Relaxed point defects in Tc2Y (Fd-3m)

Each is one defect in a periodic cell, named by the atoms that it adds and removes. Nearby atoms may have rearranged, and its site needn't be the most stable one. Unless it was free, the lattice is the bulk crystal's, which may come from another functional.

One Y vacancy (Tc32Y15), relaxed in r2SCAN:
47
Lattice="-7.6115 0 7.6115 0 -7.6115 7.6115 15.2229 15.2229 -15.2229" pbc="T T T"
Y 12.278 12.278 -10.557
Tc 9.515 9.515 -7.616
Tc 11.416 11.416 -7.616
Y 12.365 8.567 -6.656
Y 8.567 12.365 -6.656
Tc 9.515 7.607 -5.707
Tc 7.607 9.515 -5.707
Y 6.66 6.66 -4.769
Tc 7.619 3.815 -3.796
Tc 9.505 5.701 -3.796
Tc 3.815 7.619 -3.796
Tc 11.416 7.607 -3.807
Tc 5.701 9.505 -3.796
Tc 7.607 11.416 -3.807
Y 4.754 4.754 -2.858
Y 8.567 8.567 -2.858
Tc 3.805 1.904 -1.898
Tc 1.904 3.805 -1.898
Tc 9.505 3.815 -1.911
Tc 7.599 5.721 -1.891
Tc 5.721 7.599 -1.891
Tc 3.815 9.505 -1.911
Y 6.66 2.842 -0.951
Y 2.842 6.66 -0.951
Tc 1.893 1.893 0.008
Tc 3.815 3.815 0.008
Tc 5.721 5.721 -0.012
Tc 7.599 7.599 -0.012
Y 4.666 1.042 1.042
Y 1.042 4.666 1.042
Tc 3.805 -1.898 1.904
Tc 1.893 0.008 1.893
Tc 0.008 1.893 1.893
Tc -1.898 3.805 1.904
Tc 5.701 3.815 1.893
Tc 3.815 5.701 1.893
Y -0.951 -0.951 2.867
Tc 1.904 -1.898 3.805
Tc -1.898 1.904 3.805
Y 1.042 1.042 4.666
Tc -0.005 -1.898 5.713
Tc -1.898 -0.005 5.713
Y -0.951 -4.745 6.66
Y -4.745 -0.951 6.66
Tc -1.898 -1.898 7.607
Tc -0.005 -0.005 7.607
Y -4.757 -4.757 10.466

One Tc vacancy (Tc31Y16), relaxed in r2SCAN:
47
Lattice="-7.6115 0 7.6115 0 -7.6115 7.6115 15.2229 15.2229 -15.2229" pbc="T T T"
Y 12.372 12.372 -10.463
Tc 7.611 7.611 -7.611
Tc 9.53 9.53 -7.612
Y 12.384 8.551 -6.672
Y 8.551 12.384 -6.672
Tc 9.53 7.611 -5.693
Tc 7.611 9.53 -5.693
Y 6.659 6.659 -4.772
Tc 7.611 3.806 -3.806
Tc 9.495 5.703 -3.775
Tc 3.806 7.611 -3.806
Tc 5.703 9.495 -3.775
Y 4.746 4.746 -2.865
Y 8.551 8.551 -2.839
Tc 3.775 1.908 -1.884
Tc 1.908 3.775 -1.884
Tc 9.495 3.836 -1.908
Tc 7.515 5.728 -1.884
Tc 5.728 7.515 -1.884
Tc 3.836 9.495 -1.908
Y 6.659 2.839 -0.952
Y 2.839 6.659 -0.952
Tc 5.728 5.728 -0.097
Tc 3.806 3.806 0
Tc 1.884 1.884 0.097
Y 4.772 0.952 0.952
Y 0.952 4.772 0.952
Tc 3.775 -1.884 1.908
Tc 1.884 0.097 1.884
Tc 0.097 1.884 1.884
Tc -1.884 3.775 1.908
Tc 5.703 3.836 1.884
Tc 3.836 5.703 1.884
Y -0.939 -0.939 2.839
Y 2.865 2.865 2.865
Tc 0 -3.806 3.806
Tc 1.908 -1.884 3.775
Tc -3.806 0 3.806
Tc -1.884 1.908 3.775
Y 0.952 0.952 4.772
Tc 0.001 -1.919 5.693
Tc -1.919 0.001 5.693
Y -0.939 -4.772 6.672
Y -4.772 -0.939 6.672
Tc -3.806 -3.806 7.611
Tc -1.919 -1.919 7.612
Y -4.76 -4.76 10.463
